Relaxed point defects in Sc3CuSiS7 (P63)

Each is one defect in a periodic cell, named by the atoms that it adds and removes. Nearby atoms may have rearranged, and its site needn't be the most stable one. Unless it was free, the lattice is the bulk crystal's, which may come from another functional.

One interstitial Si atom (Cu6S42Sc18Si7, charge +3, atomic moments summing to 0.7 μB), loosely relaxed in r2SCAN:
73
Lattice="9.3596 0 -5.7929 -4.6798 8.1057 -5.7929 4.6798 8.1057 5.7929" pbc="T T T"
Cu 4.676 8.134 -10.951
Sc 7.025 9.737 -8.593
S 6.602 7.042 -8.354
S 2.799 7.037 -8.186
S 4.535 10.292 -8.233
Cu 4.698 8.1 -8.064
S 6.309 3.459 -7.327
S 7.71 11.894 -7.255
S 0.039 9.176 -7.176
Sc 2.242 5.979 -5.915
Sc 7.318 6.878 -5.888
Sc 4.513 11.25 -5.813
Sc 6.859 14.729 -5.685
Sc 9.249 2.954 -5.465
S 4.816 5.897 -5.501
Sc -2.171 6.714 -5.537
S 6.375 9.269 -5.436
S 7.453 1.071 -5.333
Cu 4.55 8.032 -5.285
S 9.379 14.06 -5.311
Si 0.767 8.887 -5.162
S -2.809 9.242 -5.237
S 2.814 9.289 -4.94
S 0.242 7.091 -4.401
S 9.55 7.359 -4.404
S 7.629 4.652 -4.315
S -0.018 10.68 -4.262
S 6.284 12.526 -4.323
S 2.97 12.725 -4.314
S 4.714 2.714 -4.165
S 1.62 4.081 -4.247
S 9.233 10.827 -4.223
Si 9.378 5.484 -3.415
Si 4.671 13.558 -3.391
Sc 5.003 5.241 -3.063
Sc 11.062 9.332 -3.078
Sc 6.814 1.399 -2.969
Sc 2.479 1.728 -2.952
Si -0.07 4.304 -2.997
Sc 7.125 9.726 -3.008
Sc 9.414 13.283 -2.834
S 6.665 7.134 -2.52
S 4.71 10.27 -2.454
Sc 0.149 13.565 -2.525
S 2.955 6.915 -2.446
Sc 2.329 9.391 -2.305
Cu 4.771 8.089 -2.162
S 0.046 2.308 -2.147
S 3.093 3.949 -1.509
S -0.164 8.902 -1.495
S 6.524 3.769 -1.436
S 9.119 8.853 -1.405
S 1.67 11.749 -1.362
S 7.676 11.828 -1.393
S 9.419 5.492 -1.273
S 4.619 13.482 -1.261
S -0.011 5.399 -1.208
Si -0.074 10.821 -0.571
Si 4.734 3.182 -0.54
Si 9.323 10.77 -0.515
Sc 2.302 6.332 -0.07
Sc 7.384 6.777 -0.06
Sc 4.602 10.953 -0.088
S 2.773 9.068 0.354
S 6.466 9.143 0.516
S 4.737 5.786 0.714
Cu 4.644 7.978 0.703
S 9.43 7.395 1.539
S 2.979 12.43 1.487
S 1.636 4.364 1.569
S 2.809 7.097 3.442
Cu 4.639 8.247 3.435
S 6.607 7.271 3.576

S in place of one Cu atom (Cu5S43Sc18Si6, charge +3), relaxed in r2SCAN:
72
Lattice="9.3596 0 -5.7929 -4.6798 8.1057 -5.7929 4.6798 8.1057 5.7929" pbc="T T T"
S 4.678 8.1 -10.263
Sc 4.966 5.164 -8.459
Sc 1.982 9.318 -8.465
Sc 7.083 9.83 -8.46
S 2.861 6.907 -8.075
S 6.627 7.125 -8.083
S 4.551 10.276 -8.088
Cu 4.68 8.102 -7.713
S 6.504 3.388 -7.178
S -0.32 8.88 -7.176
S 7.852 12.049 -7.181
Sc 9.084 3.202 -5.986
Sc -1.765 6.734 -5.989
Sc 6.718 14.371 -5.991
Sc 4.42 11.007 -5.664
Sc 2.294 6.46 -5.635
Sc 7.301 6.873 -5.645
S 4.808 5.923 -5.284
S 2.719 9.088 -5.281
S 6.497 9.314 -5.299
S 7.667 0.921 -5.218
S -3.04 9.102 -5.215
S 9.401 14.279 -5.214
Cu 4.675 8.108 -5.058
S 1.542 4.28 -4.331
S 7.62 4.562 -4.312
S 0.13 7.331 -4.305
S 9.564 7.302 -4.332
S 6.275 12.427 -4.316
S 2.933 12.743 -4.329
S 4.755 2.648 -4.135
S -0.087 10.766 -4.135
S 9.364 10.899 -4.136
Si -0.024 5.407 -3.432
Si 9.365 5.384 -3.436
Si 4.696 13.526 -3.429
Sc 2.399 1.735 -3.041
Sc 11.344 9.315 -3.039
Sc 0.303 13.271 -3.042
Sc 4.903 5.18 -2.834
Sc 2.035 9.391 -2.834
Sc 7.111 9.767 -2.849
S 2.865 6.919 -2.484
S 6.627 7.131 -2.488
S 4.563 10.281 -2.478
Cu 4.684 8.109 -2.293
S 6.339 3.472 -1.372
S 2.991 3.757 -1.399
S 9.298 8.81 -1.393
S -0.154 8.986 -1.372
S 1.758 11.744 -1.397
S 7.858 11.848 -1.372
S 9.277 5.343 -1.296
S -0.012 5.504 -1.293
S 4.776 13.469 -1.291
Si 4.582 2.697 -0.47
Si 9.411 10.721 -0.47
Si 0.044 10.896 -0.471
Sc 2.285 6.378 -0.041
Sc 7.377 6.903 -0.042
Sc 4.385 11.041 -0.038
S 4.816 5.936 0.339
S 2.736 9.071 0.347
S 6.483 9.303 0.346
Cu 4.678 8.101 0.591
S 2.904 12.739 1.449
S 1.552 4.249 1.451
S 9.584 7.327 1.454
S 2.883 6.918 3.289
S 6.612 7.138 3.291
S 4.555 10.268 3.292
Cu 4.683 8.111 3.479

S in place of one Cu atom (Cu5S43Sc18Si6, charge +1), relaxed in r2SCAN:
72
Lattice="9.3596 0 -5.7929 -4.6798 8.1057 -5.7929 4.6798 8.1057 5.7929" pbc="T T T"
S 4.717 8.087 -10.989
Sc 2.034 9.366 -8.59
Sc 4.898 5.203 -8.521
Sc 7.108 9.759 -8.54
S 2.86 6.925 -8.176
S 6.619 7.122 -8.163
S 4.561 10.274 -8.202
Cu 4.68 8.107 -8.108
S 6.442 3.482 -7.194
S -0.182 8.876 -7.207
S 7.81 11.956 -7.206
Sc 8.954 3.148 -5.904
Sc -1.724 6.855 -5.916
Sc 6.801 14.368 -5.892
Sc 2.31 6.409 -5.757
Sc 4.365 11.024 -5.791
Sc 7.335 6.914 -5.748
S 7.345 1.027 -5.268
S 4.804 5.94 -5.318
S 2.741 9.08 -5.312
S 6.485 9.31 -5.337
S -2.694 9.223 -5.214
S 9.378 13.99 -5.206
Cu 4.681 8.109 -5.133
S 1.576 4.279 -4.3
S 7.567 4.643 -4.298
S 0.243 7.33 -4.291
S 9.544 7.329 -4.298
S 6.218 12.363 -4.323
S 2.905 12.708 -4.302
S 4.689 2.688 -4.134
S -0.018 10.794 -4.133
S 9.362 10.85 -4.134
Si 0.013 5.409 -3.415
Si 9.346 5.408 -3.421
Si 4.668 13.498 -3.423
Sc 2.404 1.694 -2.917
Sc 4.926 5.18 -2.873
Sc 11.369 9.323 -2.903
Sc 2.02 9.36 -2.879
Sc 7.091 9.802 -2.898
Sc 0.295 13.272 -2.933
S 2.88 6.923 -2.406
S 6.61 7.137 -2.43
S 4.563 10.27 -2.411
Cu 4.684 8.113 -2.195
S 6.396 3.503 -1.383
S 3.088 3.783 -1.407
S -0.144 8.918 -1.368
S 9.191 8.878 -1.416
S 1.753 11.639 -1.403
S 7.795 11.883 -1.375
S 9.301 5.367 -1.283
S -0.012 5.471 -1.277
S 4.76 13.472 -1.286
Si 4.649 2.687 -0.475
Si 0.017 10.844 -0.475
Si 9.372 10.772 -0.474
Sc 2.269 6.428 0.018
Sc 7.326 6.869 0.005
Sc 4.425 11.024 0.018
S 4.788 5.944 0.461
S 2.752 9.089 0.484
S 6.48 9.279 0.472
Cu 4.673 8.099 0.764
S 1.514 4.281 1.43
S 9.532 7.291 1.449
S 2.953 12.757 1.436
S 2.901 6.922 3.377
S 6.605 7.142 3.379
S 4.555 10.25 3.388
Cu 4.69 8.104 3.933

S in place of one Cu atom (Cu5S43Sc18Si6, charge +2, atomic moments summing to 0.7 μB), relaxed in r2SCAN:
72
Lattice="9.3596 0 -5.7929 -4.6798 8.1057 -5.7929 4.6798 8.1057 5.7929" pbc="T T T"
S 4.703 8.092 -11.155
Sc 2.071 9.362 -8.451
Sc 4.88 5.233 -8.415
Sc 7.07 9.724 -8.409
S 2.863 6.929 -8.122
S 6.61 7.119 -8.118
S 4.559 10.266 -8.138
Cu 4.679 8.105 -7.918
S 6.461 3.454 -7.198
S -0.238 8.881 -7.199
S 7.822 11.987 -7.201
Sc 8.97 3.225 -5.952
Sc -1.686 6.807 -5.955
Sc 6.742 14.312 -5.948
Sc 2.306 6.424 -5.698
Sc 7.328 6.903 -5.698
Sc 4.38 11.021 -5.724
S 4.807 5.931 -5.323
S 2.73 9.081 -5.315
S 6.492 9.315 -5.339
S 7.488 1.064 -5.148
Cu 4.68 8.109 -5.126
S -2.789 9.14 -5.113
S 9.334 14.067 -5.121
S 1.571 4.273 -4.311
S 7.573 4.627 -4.293
S 0.213 7.336 -4.288
S 9.554 7.33 -4.309
S 6.239 12.371 -4.311
S 2.908 12.723 -4.308
S 4.738 2.655 -4.136
S -0.076 10.771 -4.134
S 9.368 10.892 -4.136
Si 0.006 5.406 -3.429
Si 9.351 5.407 -3.433
Si 4.677 13.507 -3.432
Sc 2.403 1.706 -2.973
Sc 11.367 9.33 -2.97
Sc 0.29 13.272 -2.98
Sc 4.917 5.17 -2.87
Sc 2.017 9.372 -2.87
Sc 7.112 9.783 -2.884
S 2.877 6.919 -2.452
S 6.616 7.139 -2.464
S 4.562 10.269 -2.455
Cu 4.682 8.109 -2.25
S 6.366 3.513 -1.357
S 3.046 3.772 -1.413
S 9.248 8.847 -1.412
S 1.756 11.684 -1.411
S 7.805 11.848 -1.357
S 9.273 5.343 -1.296
S -0.015 5.51 -1.293
S -0.126 8.942 -1.35
S 4.79 13.462 -1.297
Si 4.613 2.694 -0.471
Si 9.394 10.745 -0.473
Si 0.033 10.873 -0.473
Sc 2.275 6.414 -0.014
Sc 7.342 6.878 -0.019
Sc 4.418 11.028 -0.018
S 4.793 5.941 0.412
S 2.753 9.086 0.423
S 6.483 9.281 0.42
Cu 4.675 8.097 0.705
S 1.512 4.275 1.418
S 9.559 7.293 1.432
S 2.949 12.756 1.421
S 2.888 6.922 3.349
S 6.612 7.137 3.352
S 4.555 10.258 3.358
Cu 4.687 8.104 3.818

S in place of one Sc atom (Cu6S43Sc17Si6, charge +1), loosely relaxed in r2SCAN:
72
Lattice="9.3596 0 -5.7929 -4.6798 8.1057 -5.7929 4.6798 8.1057 5.7929" pbc="T T T"
Cu 4.717 8.305 -10.906
Sc 4.824 5.236 -8.493
Sc 2.072 9.418 -8.518
S 6.614 7.088 -8.178
S 4.569 10.281 -8.245
S 2.855 6.977 -8.096
Cu 4.709 8.13 -8
S 6.29 3.441 -7.276
S -0.106 8.958 -7.205
S 7.813 12.013 -7.216
Sc 6.916 14.253 -5.935
S 8.906 2.266 -5.783
Sc -2.007 6.57 -5.769
Sc 7.386 6.837 -5.774
Sc 4.379 11.039 -5.791
Sc 2.278 6.389 -5.67
S 4.802 5.924 -5.356
S 6.476 9.301 -5.395
S 7.313 0.961 -5.328
S 2.742 9.095 -5.305
Cu 4.678 8.097 -5.151
S -2.566 8.982 -5.25
S 9.425 14.208 -5.161
S 0.144 7.251 -4.352
S 7.562 4.686 -4.278
S 9.604 7.312 -4.334
S 6.244 12.344 -4.292
S 2.957 12.79 -4.32
S 4.71 2.699 -4.152
S 1.547 4.218 -4.209
S 9.286 10.892 -4.173
S 0.025 10.825 -4.144
Si 9.395 5.356 -3.457
Si 4.721 13.534 -3.406
Si -0.002 5.4 -3.333
Sc 11.086 9.298 -3.03
Sc 7.03 9.842 -2.976
Sc 0.253 13.308 -2.992
Sc 5.077 5.197 -2.933
Sc 2.05 9.395 -2.86
Sc -2.255 9.824 -2.851
Sc 2.544 1.753 -2.826
S 2.863 6.947 -2.497
S 6.617 7.215 -2.442
S 4.526 10.285 -2.447
Cu 4.665 8.124 -2.204
S -0.148 2.185 -2.011
S 6.485 3.561 -1.364
S 3.172 3.865 -1.41
S 9.059 8.873 -1.396
S -0.152 8.983 -1.426
S 1.733 11.756 -1.394
S 7.658 11.887 -1.354
S 9.342 5.389 -1.3
S 4.726 13.525 -1.266
S -0.009 5.473 -1.241
Si 4.725 2.762 -0.481
Si 9.264 10.797 -0.501
Si 0.012 10.888 -0.508
Sc 2.241 6.286 -0.082
Sc 7.388 6.948 -0.024
Sc 4.483 11.08 -0.03
S 4.833 5.994 0.408
S 2.75 9.186 0.456
S 6.465 9.299 0.615
Cu 4.628 8.136 0.743
S 9.669 7.317 1.426
S 1.673 4.307 1.524
S 2.985 12.568 1.561
S 2.881 7.003 3.371
S 6.639 7.148 3.402
Cu 4.715 8.142 3.49

S in place of one Sc atom (Cu6S43Sc17Si6, charge -1), loosely relaxed in r2SCAN:
72
Lattice="9.3596 0 -5.7929 -4.6798 8.1057 -5.7929 4.6798 8.1057 5.7929" pbc="T T T"
Cu 4.537 8.112 -10.926
Sc 2.071 9.384 -8.421
S 6.595 7.111 -8.202
S 2.887 6.947 -8.121
S 4.599 10.289 -8.019
Cu 4.701 8.125 -7.929
S 6.358 3.543 -7.284
S -0.259 8.915 -7.25
S 7.705 11.906 -7.141
Sc -1.971 6.877 -5.884
Sc 7.419 6.875 -5.843
Sc 6.969 14.182 -5.847
Sc 2.311 6.388 -5.727
Sc 4.562 10.955 -5.604
S 8.699 2.971 -5.303
S 4.854 5.911 -5.265
S -2.855 9.122 -5.299
S 2.763 9.113 -5.297
S 9.448 14.065 -5.305
S 6.522 9.231 -5.17
S 7.483 1.306 -5.107
Cu 4.68 8.068 -5.088
S 0.203 7.344 -4.365
S 1.582 4.325 -4.283
S 7.778 4.56 -4.326
S 9.581 7.306 -4.311
S 3.035 12.714 -4.328
S -0.017 10.811 -4.159
S 9.352 10.813 -4.161
S 6.325 12.33 -4.173
S 4.645 2.718 -4.15
Si 9.561 5.412 -3.358
Si -0.007 5.467 -3.396
Si 4.75 13.527 -3.379
Sc 2.293 1.799 -2.995
Sc 11.361 9.405 -3.007
Sc -2.31 9.791 -2.982
Sc 0.017 13.331 -2.917
Sc 9.571 13.273 -2.874
Sc 4.775 5.156 -2.824
Sc 1.997 9.377 -2.847
Sc 7.068 9.788 -2.736
S 2.879 6.938 -2.485
S 6.628 6.99 -2.42
S 4.525 10.249 -2.355
Cu 4.733 8.08 -2.284
S 1.643 11.689 -1.47
S 6.317 3.546 -1.385
S 2.977 3.799 -1.373
S -0.245 8.939 -1.43
S 9.224 8.909 -1.407
S 7.76 11.934 -1.368
S 0.008 5.529 -1.295
S 4.707 13.517 -1.257
S 9.361 5.37 -1.238
Si 4.575 2.704 -0.503
Si -0.03 10.836 -0.496
Si 9.362 10.837 -0.501
Sc 2.244 6.343 -0.078
Sc 7.404 6.849 0.021
Sc 4.422 10.968 0.182
S 2.681 9.036 0.323
S 4.801 5.946 0.444
S 6.51 9.26 0.352
Cu 4.656 8.11 0.58
S 9.708 7.293 1.418
S 2.938 12.781 1.437
S 1.848 4.418 1.629
S 4.458 10.306 2.981
S 6.57 7.099 3.267
S 2.87 7.071 3.516
Cu 4.719 8.216 3.476

S in place of one Sc atom (Cu6S43Sc17Si6, charge -3), relaxed in r2SCAN:
72
Lattice="9.3596 0 -5.7929 -4.6798 8.1057 -5.7929 4.6798 8.1057 5.7929" pbc="T T T"
Cu 4.747 8.199 -10.83
Sc 5.001 5.164 -8.624
Sc 2.142 9.412 -8.583
S 2.876 6.944 -8.099
S 6.607 7.122 -8.12
S 4.614 10.3 -8.059
Cu 4.703 8.131 -7.939
S 6.452 3.386 -7.291
S -0.094 8.959 -7.179
S 7.703 11.916 -7.119
Sc -2.004 6.913 -5.783
Sc 2.312 6.409 -5.668
Sc 7.398 6.835 -5.738
Sc 4.521 11.042 -5.644
Sc 6.944 14.728 -5.553
S 4.847 5.912 -5.33
S 2.786 9.106 -5.222
S -2.687 9.196 -5.22
S 9.455 14.097 -5.239
S 7.42 0.934 -5.121
Cu 4.693 8.068 -5.067
S 6.514 9.251 -5.12
S 1.475 4.272 -4.293
S 7.604 4.647 -4.254
S 9.582 7.265 -4.284
S 0.218 7.364 -4.325
S 2.962 12.651 -4.251
S 4.737 2.709 -4.15
S 9.281 10.831 -4.15
S 6.276 12.477 -4.214
S 0.04 10.871 -4.103
Si -0.017 5.493 -3.361
Si 9.386 5.333 -3.337
Si 4.655 13.516 -3.346
Sc 11.026 9.186 -3.109
Sc 2.55 1.681 -2.892
Sc 5.146 5.133 -2.937
Sc -2.277 9.891 -2.922
Sc 1.996 9.307 -2.759
Sc 0.006 13.397 -2.769
Sc 7.045 9.744 -2.669
S 2.908 6.845 -2.544
S 4.53 10.273 -2.39
S 6.606 7.148 -2.29
S 12.201 7.039 -2.182
Cu 4.65 8.092 -2.192
S 0.375 2.29 -1.737
S 3.232 3.882 -1.423
S -0.286 8.933 -1.417
S 1.653 11.681 -1.388
S 7.826 11.909 -1.361
S 6.492 3.559 -1.317
S -0.008 5.52 -1.266
S 9.183 8.852 -1.334
S 9.355 5.423 -1.189
S 4.678 13.527 -1.211
Si -0.07 10.826 -0.487
Si 9.427 10.793 -0.501
Si 4.733 2.758 -0.44
Sc 2.243 6.266 -0.106
Sc 4.239 11.135 0.014
Sc 7.28 6.82 0.14
S 2.559 8.956 0.088
S 6.546 9.27 0.421
S 4.758 6.04 0.613
Cu 4.591 8.236 0.707
S 2.873 12.877 1.508
S 1.705 4.365 1.614
S 9.426 7.337 1.59
S 3.979 10.003 2.319
S 6.586 7.115 3.366
Cu 4.717 8.17 3.761

S in place of one Sc atom (Cu6S43Sc17Si6, charge -2, atomic moments summing to 0.8 μB), relaxed in r2SCAN:
72
Lattice="9.3596 0 -5.7929 -4.6798 8.1057 -5.7929 4.6798 8.1057 5.7929" pbc="T T T"
Cu 4.742 8.195 -10.823
Sc 4.962 5.166 -8.602
S 2.872 6.949 -8.136
S 6.609 7.108 -8.145
S 4.611 10.291 -8.102
Cu 4.706 8.122 -7.936
S 6.403 3.375 -7.277
S -0.006 8.956 -7.17
S 7.752 11.939 -7.161
Sc 2.279 6.418 -5.708
Sc 7.377 6.828 -5.75
Sc -2.054 6.861 -5.696
Sc 4.441 11.058 -5.694
Sc 6.947 14.68 -5.599
S 4.818 5.915 -5.344
S 7.409 0.897 -5.217
S 2.78 9.104 -5.218
S -2.677 9.184 -5.221
S 6.49 9.277 -5.219
S 9.451 14.085 -5.219
Cu 4.688 8.071 -5.08
S 1.509 4.295 -4.283
S 7.58 4.637 -4.267
S 9.556 7.265 -4.288
S 0.207 7.361 -4.316
S 4.749 2.714 -4.152
S 9.265 10.831 -4.15
S 6.223 12.459 -4.235
S 2.909 12.704 -4.242
S 0.054 10.864 -4.106
Si 9.37 5.323 -3.367
Si 0.002 5.49 -3.351
Si 4.628 13.528 -3.337
Sc 10.988 9.175 -3.055
Sc 6.848 1.322 -2.864
Sc 5.152 5.154 -2.945
Sc -2.267 9.882 -2.913
Sc 2.675 1.655 -2.85
Sc 2 9.307 -2.782
Sc 7.029 9.792 -2.802
Sc 0.143 13.336 -2.832
S 2.894 6.867 -2.485
S 6.608 7.184 -2.356
S 4.532 10.276 -2.367
Cu 4.65 8.102 -2.194
S 0.443 2.317 -1.699
S 3.278 3.871 -1.419
S -0.254 8.922 -1.411
S 1.694 11.648 -1.363
S 7.768 11.9 -1.36
S 6.536 3.574 -1.331
S -0.007 5.482 -1.256
S 9.093 8.849 -1.332
S 9.369 5.428 -1.212
S 4.659 13.53 -1.203
Si -0.059 10.822 -0.491
Si 9.369 10.791 -0.501
Si 4.791 2.759 -0.445
Sc 2.228 6.272 -0.064
Sc 4.312 11.122 0.039
Sc 7.332 6.844 0.054
S 2.585 8.974 0.24
S 4.787 6.045 0.568
S 6.527 9.251 0.55
Cu 4.589 8.228 0.851
S 2.9 12.818 1.541
S 1.671 4.338 1.58
S 9.416 7.342 1.583
S 3.966 10.094 2.434
S 2.874 6.99 3.521
S 6.546 7.154 3.479
Cu 4.637 8.258 3.784

S in place of one Si atom (Cu6S43Sc18Si5, charge +2), loosely relaxed in r2SCAN:
72
Lattice="9.3596 0 -5.7929 -4.6798 8.1057 -5.7929 4.6798 8.1057 5.7929" pbc="T T T"
Cu 4.699 8.091 -10.867
Sc 7.105 9.667 -8.524
S 2.866 6.899 -8.258
S 6.593 7.109 -8.186
S 4.571 10.266 -8.201
Cu 4.653 8.093 -7.994
S -0.23 8.873 -7.209
S 7.839 11.887 -7.206
S 6.441 3.59 -7.096
Sc 9.185 2.864 -5.796
Sc 2.275 6.322 -5.834
Sc 7.244 6.828 -5.795
Sc -1.934 6.915 -5.836
Sc 4.382 10.947 -5.761
Sc 7.05 14.53 -5.763
S 2.719 9.042 -5.353
S 9.531 14.045 -5.354
S 7.455 0.991 -5.333
S 6.484 9.259 -5.334
S 4.805 5.928 -5.187
S -2.863 9.299 -5.204
Cu 4.656 8.091 -5.077
S 6.236 12.395 -4.379
S 2.939 12.726 -4.384
S 1.545 4.27 -4.306
S 7.695 4.576 -4.291
S 0.213 7.306 -4.309
S 9.463 7.264 -4.286
S 4.681 2.728 -4.12
S -0.032 10.793 -4.123
S 9.379 10.785 -4.122
Si 0.001 5.404 -3.375
S 9.358 5.403 -3.401
Si 4.682 13.511 -3.444
Sc 6.65 1.203 -2.892
Sc 2.423 1.734 -2.941
Sc 1.97 9.34 -2.939
Sc 7.078 9.851 -2.886
Sc 9.648 13.249 -2.939
Sc 0.311 13.26 -2.897
Sc 4.818 5.231 -2.715
Sc 11.477 9.426 -2.728
S 4.545 10.29 -2.468
S 2.865 6.956 -2.384
S 6.608 7.124 -2.408
Cu 4.686 8.143 -2.201
S 6.372 3.474 -1.413
S 9.188 8.952 -1.41
S 1.784 11.573 -1.413
S 7.804 11.974 -1.412
S 3.028 3.779 -1.301
S 9.358 5.402 -1.308
S -0.111 8.837 -1.305
S 4.68 13.509 -1.3
S 0.002 5.405 -1.238
Si 4.646 2.665 -0.468
Si 0.041 10.795 -0.468
Si 9.348 10.853 -0.465
Sc 2.289 6.531 0.006
Sc 7.296 6.953 0.034
Sc 4.341 11.077 -0.042
S 6.462 9.338 0.432
S 4.777 5.958 0.453
S 2.733 9.086 0.597
Cu 4.68 8.127 0.713
S 9.553 7.31 1.414
S 1.556 4.374 1.5
S 2.927 12.741 1.484
S 6.634 7.13 3.32
S 2.868 6.93 3.382
S 4.588 10.257 3.403
Cu 4.707 8.087 3.584

S in place of one Si atom (Cu6S43Sc18Si5, charge +1, atomic moments summing to 0.7 μB), relaxed in r2SCAN:
72
Lattice="9.3596 0 -5.7929 -4.6798 8.1057 -5.7929 4.6798 8.1057 5.7929" pbc="T T T"
Cu 4.676 8.104 -10.878
S 6.583 7.148 -8.269
S 2.894 6.94 -8.191
S 4.596 10.353 -8.181
Cu 4.672 8.176 -7.993
S 6.436 3.538 -7.174
S -0.189 8.903 -7.187
S 7.785 11.897 -7.203
Sc 9.118 2.876 -5.896
Sc 7.293 6.885 -5.887
Sc 2.284 6.392 -5.774
Sc -2 6.886 -5.769
Sc 4.452 11.048 -5.714
Sc 6.926 14.55 -5.708
S 7.431 1 -5.295
S 4.829 5.943 -5.277
S 2.751 9.093 -5.321
S -2.884 9.308 -5.29
S 6.502 9.277 -5.292
S 9.471 14.046 -5.322
Cu 4.678 8.105 -5.089
S 7.673 4.603 -4.463
S 9.505 7.258 -4.437
S 1.568 4.281 -4.315
S 0.192 7.323 -4.316
S 6.267 12.396 -4.219
S 2.918 12.692 -4.219
S 4.693 2.717 -4.136
S -0.024 10.815 -4.138
S 9.359 10.778 -4.137
S 9.359 5.389 -3.552
Si 0.002 5.405 -3.423
Si 4.678 13.511 -3.336
Sc 6.673 1.242 -2.858
Sc 2.434 1.675 -2.913
Sc 2.011 9.371 -2.912
Sc 7.097 9.816 -2.851
Sc 0.269 13.262 -2.856
Sc 9.601 13.271 -2.914
Sc 4.894 5.201 -2.824
Sc 11.414 9.371 -2.828
Sc -2.268 9.753 -2.835
S 2.904 6.943 -2.468
S 6.668 7.058 -2.387
S 4.563 10.245 -2.393
Cu 4.747 8.086 -2.195
S 6.412 3.519 -1.411
S 3.076 3.799 -1.381
S -0.156 8.864 -1.381
S 9.204 8.901 -1.408
S 1.74 11.587 -1.392
S 7.81 11.93 -1.393
S 0.003 5.406 -1.306
S 4.681 13.508 -1.213
S 9.364 5.414 -0.872
Si 4.675 2.71 -0.485
Si -0.01 10.794 -0.483
Si 9.37 10.81 -0.483
Sc 2.31 6.464 -0.089
Sc 4.395 11.033 0.025
Sc 7.337 6.834 0.084
S 4.779 5.933 0.499
S 2.73 9.057 0.514
S 6.49 9.282 0.468
Cu 4.675 8.101 0.706
S 1.545 4.335 1.33
S 2.924 12.716 1.478
S 9.527 7.342 1.578
S 4.561 10.232 3.315
S 2.787 6.911 3.409
S 6.591 7.137 3.394
Cu 4.633 8.065 3.592

Cu in place of one S atom (Cu7S41Sc18Si6, charge +1), relaxed in r2SCAN:
72
Lattice="9.3596 0 -5.7929 -4.6798 8.1057 -5.7929 4.6798 8.1057 5.7929" pbc="T T T"
Cu 4.794 8.2 -10.807
Sc 2.226 9.547 -8.387
S 2.908 6.986 -8.332
S 6.626 7.148 -8.228
Cu 4.732 8.174 -7.935
S 4.699 10.392 -7.798
S 6.49 3.514 -7.262
S -0.138 8.936 -7.29
S 7.782 11.829 -7.265
Cu 5.528 12.799 -6.918
Sc 9.081 3.09 -5.898
Sc 2.294 6.276 -5.924
Sc -1.939 6.916 -5.911
Sc 7.463 6.812 -5.803
S 4.816 5.834 -5.415
S 2.732 8.921 -5.366
S -2.761 9.29 -5.431
S 9.511 14.128 -5.377
Sc 7.062 14.99 -5.425
Sc 4.53 10.665 -5.219
Cu 4.695 7.946 -5.062
S 7.58 1.205 -5.032
S 6.558 9.101 -5.035
S 6.206 12.606 -4.654
S 1.527 4.255 -4.407
S 0.21 7.302 -4.401
S 7.665 4.64 -4.278
S 9.603 7.253 -4.269
S 2.923 12.597 -4.334
S 4.689 2.701 -4.197
S 0.014 10.809 -4.183
S 9.315 10.812 -4.178
Si -0.01 5.402 -3.499
Si 4.617 13.563 -3.546
Si 9.45 5.338 -3.199
Sc 2.416 1.75 -2.984
Sc 4.958 5.087 -2.991
Sc 11.321 9.36 -3.006
Sc -2.213 9.818 -3.019
Sc 9.707 13.286 -2.971
Sc 1.913 9.232 -2.938
Sc 0.134 13.335 -2.709
Sc 7.149 9.514 -2.594
S 2.879 6.886 -2.468
S 4.595 10.21 -2.527
S 6.647 6.979 -2.156
S 12.134 6.985 -2.152
Cu 4.707 8.028 -2.206
S 3.094 3.835 -1.481
S 1.713 11.568 -1.469
S 7.82 11.899 -1.512
S -0.004 5.423 -1.353
S -0.229 8.841 -1.428
S 9.351 8.902 -1.364
S 4.716 13.49 -1.405
S 6.371 3.629 -1.35
Si 4.639 2.722 -0.527
Si -0.005 10.747 -0.503
Si 9.418 10.855 -0.538
Sc 2.168 6.335 -0.058
Sc 4.306 11.068 -0.112
Sc 6.991 6.811 0.357
S 2.675 9.115 0.361
S 6.402 9.315 0.373
S 4.603 5.958 0.677
Cu 4.565 8.146 0.705
S 1.55 4.219 1.387
S 9.337 7.376 1.396
S 2.908 12.752 1.387
S 6.565 7.157 3.263
S 4.557 10.282 3.299
Cu 4.63 8.136 3.618

Cu in place of one S atom (Cu7S41Sc18Si6, charge +3), loosely relaxed in r2SCAN:
72
Lattice="9.3596 0 -5.7929 -4.6798 8.1057 -5.7929 4.6798 8.1057 5.7929" pbc="T T T"
Cu 4.742 8.23 -10.709
Sc 5.017 5.238 -8.68
S 2.923 7.103 -8.241
S 6.527 7.305 -8.162
Cu 4.641 8.489 -7.903
S 4.981 10.753 -7.772
S 6.422 3.527 -7.21
S -0.372 8.837 -7.215
Sc 9.166 2.946 -5.878
Sc 2.285 6.293 -5.835
Sc 7.334 6.786 -5.817
Sc -2 6.935 -5.829
S 2.788 8.976 -5.391
S 4.821 5.864 -5.347
S -2.83 9.354 -5.275
Sc 4.615 10.745 -5.265
S 9.545 14.167 -5.268
Sc 7.116 14.869 -5.218
S 7.504 1.169 -5.109
Cu 4.725 8.003 -5.105
S 6.596 9.154 -5.129
S 6.29 12.554 -4.389
S 2.984 12.692 -4.428
S 1.465 4.213 -4.332
S 7.656 4.531 -4.317
S 0.201 7.298 -4.349
S 9.477 7.36 -4.335
S 4.553 2.743 -4.186
S 0.079 10.714 -4.232
S 9.349 10.839 -4.15
Si 9.417 5.399 -3.641
Si -0.047 5.399 -3.44
Si 4.674 13.563 -3.444
Sc 0.659 13.022 -3.072
Sc 2.277 1.734 -2.955
Sc 2.026 9.215 -2.989
Sc 6.318 1.205 -2.903
Sc 4.921 5.101 -2.896
Sc 11.219 9.354 -2.865
Sc -2.088 9.814 -2.872
Sc 7.132 9.651 -2.714
S 2.916 6.871 -2.518
S 4.608 10.204 -2.524
S 6.682 6.983 -2.254
Cu 4.741 8.028 -2.197
Cu 10.794 4.718 -1.944
S 11.685 6.882 -1.941
S 6.363 3.404 -1.489
S 3.046 3.783 -1.46
S -1.191 11.953 -1.539
S 7.763 11.988 -1.487
S -0.089 8.826 -1.403
S 1.936 11.472 -1.411
S -0.034 5.388 -1.311
S 9.167 8.95 -1.323
S 4.663 13.517 -1.316
Si 4.61 2.656 -0.568
Si 0.184 10.708 -0.459
Si 9.318 10.902 -0.526
Sc 2.184 6.523 -0.14
Sc 4.286 11.071 -0.079
Sc 7.052 6.954 0.231
S 6.344 9.347 0.408
S 4.689 5.936 0.5
S 2.679 9.062 0.516
Cu 4.579 8.099 0.795
S 1.689 4.368 1.284
S 9.403 7.395 1.478
S 2.864 12.759 1.472
S 6.463 7.123 3.308
S 4.427 9.981 3.418
Cu 4.361 7.716 3.667
